Relaxed structures: MgSc on amorphous Al2O3

The learned potential PET-MAD made the oxide and the electrode by melting and quenching. DFT then relaxed the atoms toward forces of 0.1 eV/Å.

A periodic stack of oxide and electrode (Al58Mg25O87Sc25), relaxed in r2SCAN:
195
Lattice="10.5 0 0 0 10.5 0 0 0 26.3264" pbc="T T T"
O 7.96 8.448 0.052
O 2.353 5.873 0.43
Al 10.385 3.312 0.47
O 7.436 5.617 0.649
Al 0.725 6.356 0.641
O 1.708 3.181 1.046
O 4.832 1.489 1.116
O 4.519 4.493 1.121
O 3.18 9.543 1.281
O 10.348 4.933 1.372
Al 10.395 0.378 1.547
O 9.539 1.97 1.489
O 6.984 3.185 1.616
O 0.866 7.687 1.847
Al 7.835 8.987 1.783
Al 5.523 10.426 1.77
O 7.26 0.271 1.922
Al 3.215 5.446 1.869
O 6.01 8.654 1.917
Al 5.237 3.075 1.957
O 1.389 0.965 2.192
Al 7.944 1.868 2.334
O 9.527 9.526 2.257
Al 7.628 5.82 2.393
Al 2.403 8.332 2.371
O 3.621 7.074 2.584
O 8.367 7.418 2.606
Al 2.923 0.321 2.837
Al 1.835 2.798 2.764
Al 10.184 4.715 3.132
Al 5.25 7.57 3.078
Al 10.028 7.926 3.101
O 2.47 4.609 3.273
O 6.102 6.038 3.266
O 4.673 10.499 3.291
O 8.443 4.591 3.43
O 5.173 3.395 3.625
O 3.06 1.921 3.654
O 0.37 3.185 3.704
O 2.144 9.465 3.747
O 0.015 6.24 3.784
O 7.863 2.02 4.119
Al 5.529 4.809 4.465
O 9.856 0.487 4.697
O 5.169 8.301 4.691
O 10.439 8.442 4.766
Al 8.055 3.637 4.934
Al 5.144 10.082 4.929
Al 0.007 2.115 5.106
Al 2.637 5.02 5.07
Al 0.883 9.937 5.131
O 4.249 5.803 5.195
Al 3.049 1.892 5.436
Al 8.247 0.676 5.474
Al 10.448 6.783 5.482
O 1.433 1.245 5.599
O 6.68 4.4 5.725
O 6.675 10.391 5.657
O 3.889 0.365 5.898
O 1.585 6.164 5.933
O 9.411 3.188 5.959
O 2.937 3.549 6.005
Al 4.845 7.239 6.066
O 8.978 6.261 6.17
O 1.476 9.432 6.809
O 3.824 8.217 7.105
O 6.118 6.744 7.162
Al 3.198 9.987 7.42
Al 6.24 4.849 7.551
Sc 1.904 7.315 7.674
Sc 8.293 7.003 7.78
Sc 6.963 10.479 7.836
Mg 8.743 2.639 7.883
Mg 3.418 3.991 8.025
Sc 10.249 9.76 8.162
Sc 5.072 7.768 8.906
Mg 0.623 4.635 9.296
Mg 4.459 1.21 9.468
Mg 10.495 1.75 10.128
Sc 5.495 4.239 10.212
Sc 0.048 7.472 10.233
Mg 8.42 4.883 10.341
Mg 7.708 8.867 10.398
Mg 2.211 9.587 10.354
Sc 2.925 6.3 10.603
Sc 7.382 1.448 10.904
Mg 2.585 3.047 11.266
Mg 4.965 9.767 11.629
Mg 5.817 6.998 11.967
Sc 10.031 10.055 12.177
Mg 0.591 5.145 12.506
Mg 8.74 6.968 12.711
Sc 5.011 2.142 13.02
Sc 9.363 2.603 12.961
Mg 6.967 4.464 13.115
Sc 1.687 7.86 13.135
Mg 2.36 0.413 13.245
Mg 3.867 5.372 13.38
Sc 7.335 10.017 13.786
Sc 1.898 3.143 14.531
Sc 4.49 8.57 14.487
Sc 10.28 0.792 15.243
Sc 6.864 6.804 15.172
Sc 9.698 8.289 15.173
Sc 7.157 2.356 15.442
Sc 9.422 4.702 15.359
Mg 1.846 6.125 15.742
Sc 4.389 0.947 15.846
Sc 4.516 4.193 16.017
Mg 1.972 9.251 16.009
Sc 7.41 9.887 17.124
Mg 4.503 7.061 17.17
Mg 2.183 2.464 17.617
Mg 6.974 4.699 17.683
Mg 9 6.824 17.653
Sc 9.219 2.285 17.791
Mg 10.319 9.653 18.31
Mg 3.747 9.931 18.285
Mg 5.529 2.058 18.463
O 8.747 0.515 18.663
Al 3.105 5.299 19.118
O 2.408 3.633 19.306
Al 8.981 4.736 19.638
O 7.189 4.78 19.742
O 9.268 2.928 19.841
O 4.12 8.665 19.794
O 7.082 9.545 19.829
Al 7.676 0.694 20.081
O 1.992 6.661 20.076
Al 8.252 8.101 20.097
O 10.086 8.47 20.054
O 6.255 1.684 20.448
O 4.322 5.297 20.522
Al 5.597 9.048 20.631
O 1.092 1.451 20.747
Al 6.043 5.665 20.661
Al 0.372 7.048 20.735
Al 2.332 2.813 20.818
O 10.13 5.411 20.919
O 6.275 7.424 20.912
Al 3.102 7.762 20.901
Al 9.943 1.96 21.132
O 8.862 0.575 21.492
O 3.385 1.555 21.563
O 2.163 9.093 21.65
Al 2.077 0.353 21.749
Al 5.152 1.679 21.896
O 5.243 10.166 21.95
O 2.193 4.209 21.977
O 8.28 8.298 21.983
Al 0.498 4.651 22.276
Al 3.78 5.023 22.324
O 3.648 6.942 22.35
O 10.371 3.01 22.431
O 4.986 3.524 22.376
O 6.552 5.568 22.415
O 0.593 7.163 22.63
Al 6.984 7.278 22.739
Al 8.818 9.786 22.791
O 1.246 0.107 23.306
O 7.84 3.058 23.337
Al 6.408 4.057 23.29
Al 1.381 8.728 23.28
O 5.68 1.397 23.647
O 5.669 8.154 23.621
Al 5.698 9.956 23.675
O 10.188 5.012 23.797
O 7.468 10.19 23.84
O 9.968 8.931 23.934
Al 9.821 6.723 23.963
Al 9.571 3.238 24.05
O 3.776 5.391 24.118
Al 4.16 7.198 24.117
O 9.389 1.313 24.212
Al 7.585 1.465 24.181
O 8.014 6.85 24.239
O 2.761 8.488 24.568
Al 0.517 0.832 24.794
O 6.194 4.371 25.032
O 0.723 2.675 25.181
O 4.837 10.287 25.333
O 3.953 2.974 25.396
Al 5.166 1.626 25.494
O 2.253 0.748 25.6
Al 4.562 4.878 25.618
O 6.905 1.966 25.739
O 9.012 3.67 25.739
O 5.197 6.726 25.673
O 10.371 7.168 25.657
Al 9.56 8.788 25.682
Al 7.005 6.91 25.781
Al 3.192 9.774 25.801
Al 2.372 2.484 25.893
O 10.418 10.252 26.188
Al 7.352 3.768 26.262

A periodic stack of oxide and electrode (Al58Mg25O87Sc25), relaxed in r2SCAN:
195
Lattice="10.5 0 0 0 10.5 0 0 0 26.6388" pbc="T T T"
O 1.388 2.165 0.002
Al 2.846 6.098 0.241
O 6.194 3.446 0.382
O 9.018 4.727 0.443
Al 5.75 1.767 0.638
O 3.541 4.329 0.621
O 6.272 5.929 0.569
Al 0.391 0.696 0.672
O 4 1.458 0.718
Al 3.556 10.204 0.88
Al 2.835 2.773 0.963
O 1.725 9.999 0.953
O 1.157 6.16 1.107
Al 5.742 7.624 1.123
Al 7.338 4.632 1.15
Al 1.13 8.088 1.185
O 4.034 6.949 1.443
O 9.791 8.278 1.38
O 5.011 9.486 1.649
Al 10.185 5.416 1.652
O 10.32 1.361 2.213
O 6.293 1.306 2.257
O 6.769 7.844 2.575
O 2.421 2.663 2.673
O 8.98 6.266 2.688
Al 6.432 10 2.734
O 7.436 4.067 2.835
O 8.272 9.936 2.824
O 0.273 4.294 2.858
O 1.886 8.11 2.881
Al 8.613 8.101 2.898
Al 3.332 6.993 3.075
Al 0.692 2.622 3.169
Al 6.574 2.603 3.427
O 2.687 5.433 3.538
Al 9.4 0.65 3.662
Al 3.228 3.773 3.859
Al 8.265 5.279 4.011
O 4.896 3.019 4.164
O 7.959 1.796 4.277
O 4.483 7.471 4.322
Al 0.931 5.239 4.441
Al 6.31 7.566 4.364
O 6.078 9.554 4.404
Al 1.165 8.57 4.461
O 0.152 1.825 4.63
O 10.32 9.771 4.619
O 8.199 7.825 4.662
O 6.734 5.767 4.802
O 9.679 4.887 5.016
O 1.843 3.727 5.054
O 0.75 6.971 5.113
O 2.472 9.067 5.538
Al 7.818 2.038 6.035
Al 4.743 2.52 5.964
Al 3.842 7.834 6.029
Al 6.074 10.096 6.046
O 3.188 1.677 6.084
Al 1.199 2.318 6.062
O 6.128 1.388 6.192
O 2.854 6.331 6.355
Al 8.424 7.811 6.428
Al 10.138 10.244 6.408
O 7.866 3.704 6.588
O 5.13 4.079 6.644
Al 6.655 5.206 6.603
Al 2.888 10.447 6.716
O 8.879 0.906 6.783
Al 9.463 4.702 6.785
O 4.548 9.594 6.755
O 1.119 0.608 6.873
O 7.075 8.898 6.881
O 8.232 6.15 7.004
Al 1.288 6.983 6.99
O 9.806 8.667 7.143
O 0.104 3.208 7.24
O 0.264 5.678 7.561
Sc 4.082 5.49 7.698
Sc 5.706 8.11 8.198
Mg 9.469 1.986 8.504
Mg 1.515 0.6 9.05
Sc 0.964 4.516 9.082
Mg 2.736 8.077 9.25
Sc 10.198 8.556 9.334
Mg 4.547 0.298 9.556
Mg 7.138 6.098 9.817
Sc 6.658 3.107 10.407
Mg 3.133 2.7 10.575
Mg 7.776 0.128 10.766
Sc 4.151 5.64 10.781
Mg 9.335 4.856 11.344
Sc 10.456 1.956 11.353
Sc 5.411 8.507 11.544
Sc 2.393 9.841 11.738
Sc 1.085 7.13 11.845
Sc 8.424 7.831 12.068
Sc 5.177 1.224 12.323
Mg 1.55 4.349 12.528
Sc 6.721 5.199 12.85
Mg 7.937 2.402 13.218
Sc 10.096 10.196 13.387
Mg 4.205 3.821 13.451
Mg 3.871 6.757 13.526
Sc 2.32 1.482 13.778
Mg 7.166 10.092 13.977
Sc 9.581 6.155 14.267
Mg 4.262 9.689 14.386
Sc 10.466 2.986 14.809
Mg 6.676 7.393 14.808
Sc 1.514 8.378 14.759
Mg 5.531 1.954 15.362
Mg 2.001 5.425 15.417
Mg 7.842 4.208 15.886
Sc 9.216 8.754 16.149
Mg 5.009 4.896 16.226
Mg 0.856 0.509 16.266
Sc 8.382 1.194 16.435
Mg 4.173 7.618 16.465
Mg 2.753 2.915 16.684
Mg 6.203 9.674 16.995
Mg 10.286 6.01 17.206
Sc 7.133 6.608 17.778
Mg 1.614 8.556 17.826
Sc 9.965 3.064 18.134
Sc 6.335 2.902 18.37
Sc 3.011 5.868 18.711
Al 10.252 0.246 18.986
O 3.294 7.999 19.026
Al 5.155 8.399 19.441
Sc 7.343 0.171 19.63
O 1.069 9.521 19.588
O 0.145 1.922 19.725
O 6.536 7.033 19.868
O 6.04 1.87 20.043
O 9.132 9.741 20.018
Al 6.078 5.18 20.097
Al 0.032 5.42 20.083
O 1.814 5.094 20.169
O 4.321 5.234 20.176
Al 2.589 8.993 20.504
O 9.533 6.893 20.72
Al 10.351 8.569 20.779
O 4.398 8.927 21.034
Al 3.148 4.407 21.227
Al 7.785 6.914 21.214
O 1.588 7.693 21.202
Al 0.473 2.667 21.285
O 2.197 2.882 21.632
O 10.332 4.336 21.697
O 6.987 5.381 21.745
O 7.212 0.397 21.759
Al 5.789 2.017 21.786
O 2.392 10.183 21.925
O 4.559 3.455 22.221
O 10.164 1.492 22.396
O 7.755 8.059 22.444
O 10.28 9.252 22.441
O 4.546 0.98 22.62
Al 4.119 9.691 22.618
Al 8.426 1.38 22.696
O 7.25 2.734 22.703
O 3.058 5.524 22.676
Al 2.201 7.048 22.691
Al 3.259 2.183 22.913
Al 0.964 0.064 22.973
Al 7.212 9.557 22.951
Al 7.119 4.44 23.248
Al 10.334 5.094 23.294
O 0.601 6.692 23.488
O 3.226 8.255 23.538
O 1.843 1.388 23.834
O 5.657 9.434 23.772
Al 4.09 4.75 23.897
Al 10.302 8.28 23.938
O 8.212 0.151 24.008
O 8.68 4.924 24.005
O 3.214 3.289 24.433
O 5.809 4.598 24.457
O 1.054 9.481 24.514
O 0.445 4.054 24.679
Al 1.609 2.728 24.936
Al 2.586 8.818 25.083
O 9.216 7.95 25.186
O 8.729 2.48 25.404
O 3.88 5.823 25.397
Al 9.303 4.053 25.453
Al 5.729 9.643 25.52
Al 8.2 0.908 25.587
O 3.965 9.677 25.846
O 6.466 0.719 26.049
Al 5.171 4.82 26.248
O 2.14 7.728 26.344
O 6.833 8.602 26.54
O 9.36 0.002 26.574
Al 8.748 8.747 26.596

A periodic stack of oxide and electrode (Al58Mg25O87Sc25), relaxed in r2SCAN:
195
Lattice="10.5 0 0 0 10.5 0 0 0 26.7628" pbc="T T T"
O 4.921 2.413 0.025
O 4.214 5.363 0.013
O 10.421 7.366 0.113
O 7.071 4.159 0.248
O 6.158 10.32 0.208
Al 6.071 8.604 0.291
Al 5.375 4.104 0.468
O 0.588 1.661 0.595
Al 0.868 3.427 0.711
O 7.748 8.103 0.781
Al 2.666 5.373 0.919
Al 5.975 1.279 1.031
O 4.583 8.212 1.121
O 0.611 9.604 1.169
Al 8.202 3.565 1.405
O 2.483 3.662 1.588
O 9.931 3.953 1.602
O 7.627 1.835 1.651
Al 0.46 7.869 1.822
O 1.895 6.668 1.876
Al 0.947 0.62 2.021
O 5.07 4.054 2.272
O 4.931 1.393 2.481
O 9.466 6.924 2.52
Al 3.664 2.773 2.614
O 6.293 6.8 2.62
Al 7.863 7.763 2.592
O 2.492 1.026 2.711
Al 4.721 7.666 2.745
Al 8.308 0.77 2.912
O 7.955 4.57 2.852
O 10.086 0.856 3.115
Al 6.281 5.079 3.083
O 7.696 9.583 3.054
Al 9.663 5.218 3.164
Al 3.923 0.2 3.334
O 0.948 4.984 3.644
O 0.951 8.167 3.641
O 3.792 6.47 3.692
Al 1.935 6.592 3.685
O 4.46 9.081 3.778
O 3.121 3.115 4.34
O 8.085 1.425 4.541
O 7.695 7.593 4.631
Al 1.443 3.655 4.715
O 6.373 5.089 4.803
Al 7.688 9.308 4.871
O 4.132 0.633 5.012
Al 10.025 0.937 4.958
O 9.419 5.513 5.049
Al 0.354 8.877 5.185
O 9.314 9.78 5.226
O 0.207 2.525 5.349
Al 7.775 6.057 5.456
Al 3.867 6.521 5.516
O 2.085 6.638 5.486
O 1.102 10.474 5.5
Al 3.915 2.197 5.699
Al 4.669 9.478 5.701
O 6.414 10.147 5.777
Al 6.972 1.399 5.931
O 5.63 2.662 6.015
O 4.973 7.727 6.133
Al 0.366 5.971 6.205
O 1.359 4.428 6.302
Al 5.827 4.42 6.349
O 4.208 5.06 6.459
O 10.493 7.719 6.45
O 2.785 1.93 6.996
O 3.366 9.611 6.959
Al 1.95 0.25 7.066
O 7.063 5.564 7.063
Al 0.308 3.176 7.178
O 7.982 1.72 7.258
Mg 2.696 5.102 7.764
Mg 5.785 7.165 7.989
Sc 0.136 7.66 8.448
Mg 8.43 5.189 8.485
Sc 3.121 8.853 8.824
Sc 8.816 2.004 8.951
Sc 2.602 2.245 9.063
Mg 5.734 0.537 9.6
Sc 0.481 4.624 9.731
Mg 8.018 8.958 9.74
Sc 0.498 10.307 9.941
Mg 5.935 3.299 10.448
Sc 3.302 5.973 10.626
Sc 6.822 6.219 10.964
Mg 3.056 0.278 11.209
Sc 5.144 8.569 11.27
Mg 9.957 7.297 11.481
Sc 0.607 2.216 11.712
Sc 8.669 3.942 11.723
Sc 8.104 0.858 11.79
Mg 3.456 3.293 11.962
Sc 2.321 8.231 12.704
Mg 5.244 0.823 12.787
Sc 0.966 5.151 12.991
Sc 7.557 8.41 13.143
Mg 10.348 10.075 13.332
Sc 4.953 6.26 13.391
Sc 6.291 3.332 13.817
Mg 2.418 0.997 13.996
Sc 9.796 2.435 14.361
Mg 8.257 5.518 14.403
Sc 4.682 9.164 14.69
Sc 3.115 3.94 14.794
Sc 7.292 0.47 14.979
Mg 10.2 7.709 14.996
Mg 2.594 6.811 15.508
Mg 0.33 4.849 16.046
Mg 7.199 7.946 16.102
Sc 4.648 1.652 16.211
Mg 2.043 9.612 16.197
Mg 5.648 5.143 16.317
Mg 1.397 2.087 16.737
Mg 9.65 10.366 16.673
Sc 7.889 2.854 16.775
Mg 8.421 5.779 17.603
Sc 2.938 4.654 17.761
Mg 4.429 7.603 17.756
Mg 6.49 10.292 17.945
Mg 0.469 7.377 17.992
Sc 0.055 4.055 18.946
Al 7.532 3.834 19.56
O 4.081 7.858 19.708
O 9.073 2.945 19.816
O 1.949 4.966 19.779
O 1.265 7.838 19.783
O 5.676 10.328 19.825
Al 2.681 6.732 19.865
O 1.039 2.472 20.528
Al 9.17 6.476 20.486
Al 4.418 9.324 20.57
O 2.845 10.278 20.572
O 0.048 0.006 20.664
O 7.716 5.35 20.653
Al 1.336 9.306 20.682
O 6.403 2.795 20.791
Al 6.517 0.975 20.851
Al 9.796 1.73 20.871
O 8.699 8.115 20.873
O 8.21 0.661 20.968
O 3.467 2.74 20.985
Al 2.03 3.861 21.116
Al 2.324 1.343 21.176
Al 9.069 9.676 21.393
Al 4.954 3.459 21.516
O 5.096 5.199 21.585
O 2.699 6.584 21.765
O 10.122 6.112 22.049
Al 6.834 5.434 22.14
O 4.595 8.649 22.222
O 5.704 0.64 22.388
O 1.141 8.791 22.387
O 9.856 2.381 22.527
Al 4.399 6.747 22.485
Al 1.122 7.017 22.547
O 1.734 1.067 22.813
O 1.961 3.913 22.872
O 6.245 6.83 22.994
O 9.399 9.99 23.126
O 4.93 3.244 23.331
O 7.957 4.647 23.287
Al 0.68 10.229 23.531
Al 5.09 9.71 23.629
Al 5.832 1.769 23.738
Al 8.731 3.072 23.675
Al 0.876 2.563 23.762
Al 9.587 5.622 23.778
Al 3.384 4.076 23.98
O 3.915 5.813 24.086
O 6.866 9.36 24.149
O 7.591 1.729 24.196
O 0.703 6.455 24.186
Al 6.987 7.576 24.352
Al 8.288 10.479 24.413
O 10.077 3.946 24.462
O 4.723 0.753 24.608
O 0.178 1.193 24.745
O 4.107 8.65 24.749
O 8.625 7.072 24.771
O 2.69 2.836 25.048
O 1.156 9.39 25.047
Al 4.247 6.841 25.569
Al 3.654 1.527 25.787
O 5.975 7.304 25.763
Al 2.744 9.112 25.766
Al 1.058 6.531 25.861
O 9.138 9.867 25.87
Al 0.39 0.147 26.208
O 2.596 7.325 26.164
Al 8.985 8.113 26.269
O 2.781 0.209 26.492
O 1.339 4.931 26.561

A periodic stack of oxide and electrode (Al58Mg25O87Sc25), relaxed in r2SCAN:
195
Lattice="10.5 0 0 0 10.5 0 0 0 27.4741" pbc="T T T"
Al 3.398 1.812 0.185
O 4.293 3.337 0.19
O 5.351 8.063 0.324
O 4.766 0.496 0.505
Al 8.966 5.88 0.497
Al 1.739 6.077 0.477
Al 4.109 9.356 0.565
Al 9.53 10.242 0.623
Al 5.882 3.752 0.806
O 8.38 4.176 0.798
Al 6.48 0.591 0.904
O 0.889 10.175 0.92
O 9.523 1.435 1.021
O 0.096 5.64 1.02
O 7.859 7.023 1.037
O 6.82 2.291 1.079
O 1.898 7.712 1.181
Al 0.913 1.452 1.504
Al 6.22 6.94 1.47
O 5.42 5.318 1.679
Al 8.568 2.673 1.877
O 2.755 1.841 2.032
O 9.23 9.225 2.012
O 2.241 5.117 2.078
O 3.71 9.437 2.328
O 0.043 3.052 2.511
O 6.53 10.223 2.503
Al 0.526 4.771 2.558
Al 3.884 5.283 2.699
Al 2.565 8.127 2.749
Al 7.759 8.951 2.942
O 6.507 7.677 3.077
O 3.855 6.978 3.23
O 0.511 0.674 3.287
Al 10.4 9.541 3.338
Al 4.936 10.229 3.4
O 7.862 2.436 3.462
Al 3.399 2.476 3.559
O 4.864 1.428 3.919
O 4.231 4.046 3.893
O 10.159 5.237 3.949
O 1.247 8.459 3.899
Al 0.322 2.202 4.123
Al 5.222 7.492 4.283
O 8.917 9.127 4.326
O 1.915 2.959 4.506
Al 6.595 1.975 4.566
O 4.96 9.147 4.789
O 5.568 6.075 5.201
O 2.091 6.12 5.333
O 7.125 0.596 5.59
O 9.972 1.898 5.589
Al 9.767 5.384 5.625
Al 1.251 7.602 5.573
Al 2.012 4.419 5.688
Al 4.965 4.432 5.75
O 6.259 3.188 5.805
O 10.041 7.146 5.922
Al 8.866 8.455 5.948
O 7.214 7.982 6.184
Al 8.679 0.939 6.328
O 8.175 5.129 6.352
O 0.395 4.231 6.45
Al 6.819 6.307 6.527
Mg 5.949 9.624 6.529
O 3.458 4.007 6.565
O 1.556 8.767 6.86
O 9.363 9.868 6.873
Al 10.447 2.694 7.328
Al 7.247 3.771 7.351
O 5.856 5.042 7.363
O 8.533 2.336 7.508
O 0.68 1.078 7.779
Al 0.422 9.788 7.903
Mg 3.031 8.415 8.253
Mg 3.28 3.637 8.535
Mg 5.318 5.975 9.017
Mg 4.563 0.69 9.254
Mg 7.795 8.784 9.423
Sc 1.258 1.468 9.672
Sc 8.576 2.294 9.662
Mg 0.164 7.401 9.801
Mg 5.877 3.389 10.461
Mg 0.37 4.188 10.588
Sc 8.05 5.829 10.601
Sc 5.071 8.386 10.659
Sc 2.863 6.024 10.857
Sc 2.307 9.48 11.163
Sc 6.787 0.615 11.519
Sc 9.785 9.847 11.461
Mg 3.501 2.1 11.731
Mg 5.495 5.661 12.457
Mg 8.454 3.415 12.55
Sc 0.136 6.534 12.73
Sc 7.372 8.282 12.743
Sc 0.589 1.817 12.86
Sc 2.42 4.437 13.527
Sc 3.479 7.508 13.568
Sc 4.711 10.3 13.552
Sc 5.697 2.817 13.88
Mg 1.297 9.551 13.934
Sc 8.02 0.683 14.419
Mg 7.788 5.665 14.38
Sc 9.342 8.363 15.189
Sc 10.207 3.69 15.274
Sc 2.945 2.186 15.552
Mg 4.747 5.199 15.651
Mg 1.352 6.613 15.73
Sc 6.194 8.089 15.814
Mg 0.282 0.671 16.112
Mg 3.089 9.395 16.239
Sc 5.47 0.863 16.665
Sc 7.367 3.241 16.651
Sc 8.943 5.959 17.131
Mg 1.649 4.312 17.495
Mg 8.201 10.193 17.498
Mg 3.609 6.89 18.009
Mg 0.649 8.753 18.016
Mg 9.947 2.271 18.279
Sc 4.475 3.64 18.404
Sc 2.566 1.057 18.548
Mg 6.429 6.105 18.869
O 8.493 6.102 19.155
Mg 6.174 0.887 19.848
Al 9.346 4.543 19.837
O 0.221 8.459 19.992
Al 9.447 7.257 20.109
O 10.042 2.886 20.155
O 3.682 3.822 20.31
O 10.441 5.792 20.629
O 2.433 1.268 20.679
Al 4.569 5.284 20.897
O 6.225 6.294 20.997
O 8.03 0.891 21.109
O 8.245 8.167 21.076
O 8.163 4.098 21.239
Al 2.609 2.895 21.328
Al 8.867 2.423 21.365
Al 3.647 0.175 21.536
Al 0.89 8.834 21.548
Al 1.429 5.773 21.602
O 3.207 6.264 21.61
O 2.607 9.155 21.592
Al 8.45 9.822 21.769
Al 7.008 5.078 22.083
Al 6.754 7.685 22.113
O 1.561 4.113 22.196
O 5.483 4.295 22.373
O 10.162 9.818 22.431
O 1.057 7.29 22.526
Al 3.31 7.805 22.589
O 5.072 8.092 22.652
O 3.413 2.635 22.871
O 7.139 9.386 22.893
O 9.277 2.429 23.101
O 7.494 6.37 23.235
O 3.942 0.028 23.354
Al 5.024 2.996 23.535
Al 5.485 9.67 23.47
Al 2.502 3.938 23.871
O 6.412 2.007 23.958
O 9.956 5.408 24.075
Al 10.042 3.644 24.213
Al 10.252 9.75 24.233
Al 8.078 1.746 24.297
O 2.165 5.665 24.308
Al 0.692 6.743 24.301
O 2.879 8.185 24.318
O 9.831 7.978 24.412
O 1.141 3.019 24.697
Al 8.553 6.668 24.67
O 8.731 0.117 24.764
O 4.09 3.867 24.813
O 1.192 0.007 24.906
Al 3.312 9.959 25.05
O 5.182 9.39 25.228
O 8.75 3.022 25.407
Al 2.97 6.778 25.506
O 4.777 6.479 25.555
O 7.421 7.912 25.551
Al 1.617 1.586 25.664
O 3.313 1.152 25.862
Al 5.705 7.88 25.978
Al 8.276 9.369 26.011
O 8.679 5.698 26.219
O 1.242 7.175 26.214
Al 4.486 4.703 26.29
Al 7.966 4.112 26.499
O 6.263 4.397 26.645
O 2.934 9.172 26.747
O 9.905 9.159 26.717
O 3.036 5.562 26.926
Al 1.209 8.787 27.241
O 1.547 2.064 27.366
O 7.685 10.259 27.406
